Relaxed structures: Fm-3m Al(111) on Cmc21 Al4CO4(110)

13 cells of Al(111) on 2 of Al4CO4(110), with [13-4] along [1-10]; the film is strained by +3.3% and +1.1% in the plane and −1.5% along its normal. The learned potential PET-MAD placed the film on the substrate, for up to three pairs of terminations. DFT then relaxed up to 6 Å on each side of the interface, with the rest of the substrate held and the rest of the film rigid, and the same atoms of each slab alone.

The interface (Al142C16O64), relaxed in r2SCAN+rVV10:
222
Lattice="-10.2521 0 0 -5.126 -9.0732 0 0 0 46.08" pbc="T T F"
O -9.778 -6.268 6.769
O -4.652 -6.268 6.769
Al -10.988 -7.149 7.593
Al -5.862 -7.149 7.593
Al -8.719 -5.441 7.793
Al -3.593 -5.441 7.793
O -10.612 -8.732 8.056
O -5.486 -8.732 8.056
C -12.26 -6.107 8.581
C -7.134 -6.107 8.581
O -9.672 -4.179 8.624
O -4.546 -4.179 8.624
O -7.185 -3.065 8.723
O -2.059 -3.065 8.723
Al -11.382 -4.448 9.198
Al -6.256 -4.448 9.198
Al -8.778 -2.738 9.17
Al -3.652 -2.738 9.17
Al -5.348 -0.024 9.732
Al -0.222 -0.024 9.732
Al -12.91 -7.204 10.022
Al -7.784 -7.204 10.022
O -12.122 -8.768 10.407
O -6.996 -8.768 10.407
O -9.516 -7.676 10.429
O -4.39 -7.676 10.429
C -9.52 -1.584 10.437
C -4.394 -1.584 10.437
O -11.156 -4.259 10.991
O -6.03 -4.259 10.991
Al -8.077 -0.731 11.406
Al -2.951 -0.731 11.406
O -12.916 -6.348 11.597
O -7.79 -6.348 11.597
Al -10.602 -2.643 11.58
Al -5.476 -2.643 11.58
Al -9.272 -7.18 12.18
Al -4.146 -7.18 12.18
O -6.955 -1.83 12.173
O -1.829 -1.83 12.173
Al -11.774 -5.276 12.364
Al -6.648 -5.276 12.364
O -13.774 -8.774 12.79
O -8.648 -8.774 12.79
C -10.342 -6.13 13.341
C -5.216 -6.13 13.341
O -10.336 -3.131 13.345
O -5.21 -3.131 13.345
O -7.719 -4.238 13.416
O -2.593 -4.238 13.416
Al -6.938 -2.641 13.761
Al -1.812 -2.641 13.761
Al -9.399 -4.546 13.977
Al -4.273 -4.546 13.977
Al -8.539 -0.009 14.557
Al -3.413 -0.009 14.557
Al -10.999 -7.178 14.773
Al -5.873 -7.178 14.773
O -10.218 -8.774 15.118
O -5.092 -8.774 15.118
O -12.728 -7.668 15.189
O -7.602 -7.668 15.189
C -7.595 -1.593 15.193
C -2.469 -1.593 15.193
O -9.29 -4.238 15.745
O -4.163 -4.238 15.745
Al -6.161 -0.736 16.16
Al -1.035 -0.736 16.16
Al -8.676 -2.641 16.34
Al -3.55 -2.641 16.34
O -10.983 -6.365 16.366
O -5.857 -6.365 16.366
Al -12.466 -7.178 16.947
Al -7.34 -7.178 16.947
O -10.159 -1.828 16.921
O -5.033 -1.828 16.921
Al -9.855 -5.273 17.126
Al -4.729 -5.273 17.126
O -11.852 -8.774 17.542
O -6.727 -8.774 17.542
C -13.547 -6.13 18.093
C -8.421 -6.13 18.093
O -8.414 -3.131 18.098
O -3.288 -3.131 18.098
O -10.924 -4.238 18.168
O -5.798 -4.238 18.168
Al -10.142 -2.641 18.514
Al -5.016 -2.641 18.514
Al -12.603 -4.546 18.729
Al -7.477 -4.546 18.729
Al -6.617 -0.009 19.309
Al -1.491 -0.009 19.309
Al -14.204 -7.178 19.525
Al -9.078 -7.178 19.525
O -13.423 -8.774 19.871
O -8.297 -8.774 19.871
O -10.806 -7.668 19.941
O -5.68 -7.668 19.941
C -10.8 -1.593 19.946
C -5.674 -1.593 19.946
O -7.33 -4.277 20.504
O -12.496 -4.234 20.503
Al -4.232 -0.754 20.912
Al -9.366 -0.74 20.903
O -9.039 -6.387 21.132
O -3.951 -6.341 21.113
Al -6.733 -2.663 21.084
Al -1.604 -2.653 21.117
O -8.228 -1.847 21.621
Al -10.536 -7.191 21.701
Al -5.416 -7.161 21.708
O -3.09 -1.838 21.679
Al -7.91 -5.295 21.901
Al -13.093 -5.237 21.889
O -15.098 -8.775 22.272
O -9.977 -8.801 22.251
C -11.663 -6.13 22.83
O -6.498 -3.144 22.846
C -6.457 -6.117 22.929
O -9.013 -4.255 22.867
O -11.619 -3.181 22.891
O -3.89 -4.228 22.98
Al -8.233 -2.663 23.207
Al -3.089 -2.631 23.287
Al -10.652 -4.618 23.511
Al -5.564 -4.507 23.585
Al -9.753 -8.957 24.038
Al -9.863 -0.04 24.033
Al -12.34 -7.283 24.13
Al -7.24 -7.296 24.184
O -8.897 -7.49 24.438
O -11.438 -8.71 24.589
C -8.944 -1.635 24.588
C -3.755 -1.5 24.645
O -6.383 -8.781 24.672
O -13.835 -7.925 24.7
O -10.37 -4.501 25.276
O -5.53 -4.065 25.343
Al -7.642 -0.515 25.483
Al -2.254 -0.884 25.696
Al -9.831 -2.814 25.768
Al -4.96 -2.387 25.806
O -11.434 -2.204 26.222
O -6.473 -1.595 26.323
Al -10.514 -5.337 26.935
Al -5.702 -4.644 27.082
Al -12.477 -7.49 27.895
Al -7.869 -6.08 27.913
Al -2.973 -4.832 27.949
Al -9.794 -8.027 28.004
Al -5.016 -6.98 28.001
Al -11.448 -2.634 27.998
Al -7.162 -8.818 28.098
Al -8.637 -3.411 28.083
Al -6.526 -1.166 28.063
Al -9.285 -0.511 28.055
Al -3.874 -1.985 28.217
Al -4.672 -5.183 30.237
Al -7.381 -4.529 30.246
Al -11.358 -8.635 30.312
Al -14.093 -8.005 30.325
Al -6.628 -7.27 30.317
Al -9.397 -6.55 30.305
Al -12.139 -5.916 30.262
Al -10.219 -3.839 30.267
Al -2.695 -3.146 30.324
Al -5.47 -2.445 30.32
Al -8.177 -1.72 30.293
Al -0.707 -1.038 30.276
Al -3.487 -0.275 30.357
Al -5.451 -8.464 32.572
Al -8.211 -7.766 32.572
Al -10.971 -7.068 32.572
Al -13.732 -6.37 32.572
Al -6.24 -5.672 32.572
Al -9 -4.974 32.572
Al -11.76 -4.276 32.572
Al -4.268 -3.578 32.572
Al -7.028 -2.88 32.572
Al -9.788 -2.182 32.572
Al -2.297 -1.484 32.572
Al -5.057 -0.786 32.572
Al -7.817 -0.088 32.572
Al -7.028 -8.929 34.834
Al -9.788 -8.231 34.834
Al -12.549 -7.533 34.834
Al -5.057 -6.835 34.834
Al -7.817 -6.137 34.834
Al -10.577 -5.439 34.834
Al -3.085 -4.741 34.834
Al -5.845 -4.043 34.834
Al -8.605 -3.345 34.834
Al -11.366 -2.648 34.834
Al -3.874 -1.95 34.834
Al -6.634 -1.252 34.834
Al -9.394 -0.554 34.834
Al -11.374 -8.705 37.091
Al -14.134 -8.007 37.091
Al -6.642 -7.309 37.091
Al -9.402 -6.611 37.091
Al -12.162 -5.913 37.091
Al -4.67 -5.215 37.091
Al -7.431 -4.517 37.091
Al -10.191 -3.819 37.091
Al -2.699 -3.121 37.091
Al -5.459 -2.423 37.091
Al -8.219 -1.725 37.091
Al -0.727 -1.027 37.091
Al -3.487 -0.329 37.091
Al -5.466 -8.482 39.38
Al -8.226 -7.784 39.38
Al -10.987 -7.086 39.38
Al -13.747 -6.388 39.38
Al -6.255 -5.69 39.38
Al -9.015 -4.992 39.38
Al -11.775 -4.295 39.38
Al -4.283 -3.596 39.38
Al -7.043 -2.899 39.38
Al -9.804 -2.201 39.38
Al -2.312 -1.503 39.38
Al -5.072 -0.805 39.38
Al -7.832 -0.107 39.38

The strained slab of Fm-3m Al(111) alone (Al78), relaxed in r2SCAN+rVV10:
78
Lattice="-10.2521 0 0 -5.126 -9.0732 0 0 0 25.6" pbc="T T F"
Al -7.013 -8.919 7.08
Al -9.773 -8.221 7.08
Al -12.533 -7.523 7.08
Al -5.042 -6.825 7.08
Al -7.802 -6.127 7.08
Al -10.562 -5.429 7.08
Al -3.07 -4.731 7.08
Al -5.83 -4.033 7.08
Al -8.59 -3.335 7.08
Al -11.351 -2.637 7.08
Al -3.859 -1.939 7.08
Al -6.619 -1.241 7.08
Al -9.379 -0.543 7.08
Al -11.348 -8.693 9.408
Al -14.108 -7.995 9.408
Al -6.616 -7.298 9.408
Al -9.377 -6.6 9.408
Al -12.137 -5.902 9.408
Al -4.645 -5.204 9.408
Al -7.405 -4.506 9.408
Al -10.165 -3.808 9.408
Al -2.673 -3.11 9.408
Al -5.433 -2.412 9.408
Al -8.194 -1.714 9.408
Al -0.702 -1.016 9.408
Al -3.462 -0.318 9.408
Al -5.447 -8.46 11.668
Al -8.207 -7.762 11.668
Al -10.967 -7.064 11.668
Al -13.727 -6.366 11.668
Al -6.236 -5.668 11.668
Al -8.996 -4.97 11.668
Al -11.756 -4.272 11.668
Al -4.264 -3.574 11.668
Al -7.024 -2.876 11.668
Al -9.784 -2.178 11.668
Al -2.292 -1.48 11.668
Al -5.053 -0.782 11.668
Al -7.813 -0.085 11.668
Al -7.024 -8.925 13.929
Al -9.784 -8.227 13.929
Al -12.544 -7.529 13.929
Al -5.053 -6.831 13.929
Al -7.813 -6.133 13.929
Al -10.573 -5.435 13.929
Al -3.081 -4.737 13.929
Al -5.841 -4.039 13.929
Al -8.601 -3.341 13.929
Al -11.362 -2.644 13.929
Al -3.87 -1.946 13.929
Al -6.63 -1.248 13.929
Al -9.39 -0.55 13.929
Al -11.37 -8.701 16.186
Al -14.13 -8.003 16.186
Al -6.638 -7.305 16.186
Al -9.398 -6.607 16.186
Al -12.158 -5.909 16.186
Al -4.666 -5.211 16.186
Al -7.426 -4.513 16.186
Al -10.187 -3.815 16.186
Al -2.695 -3.117 16.186
Al -5.455 -2.419 16.186
Al -8.215 -1.721 16.186
Al -0.723 -1.023 16.186
Al -3.483 -0.325 16.186
Al -5.462 -8.478 18.475
Al -8.222 -7.78 18.475
Al -10.982 -7.082 18.475
Al -13.743 -6.384 18.475
Al -6.251 -5.686 18.475
Al -9.011 -4.988 18.475
Al -11.771 -4.29 18.475
Al -4.279 -3.592 18.475
Al -7.039 -2.895 18.475
Al -9.8 -2.197 18.475
Al -2.308 -1.499 18.475
Al -5.068 -0.801 18.475
Al -7.828 -0.103 18.475
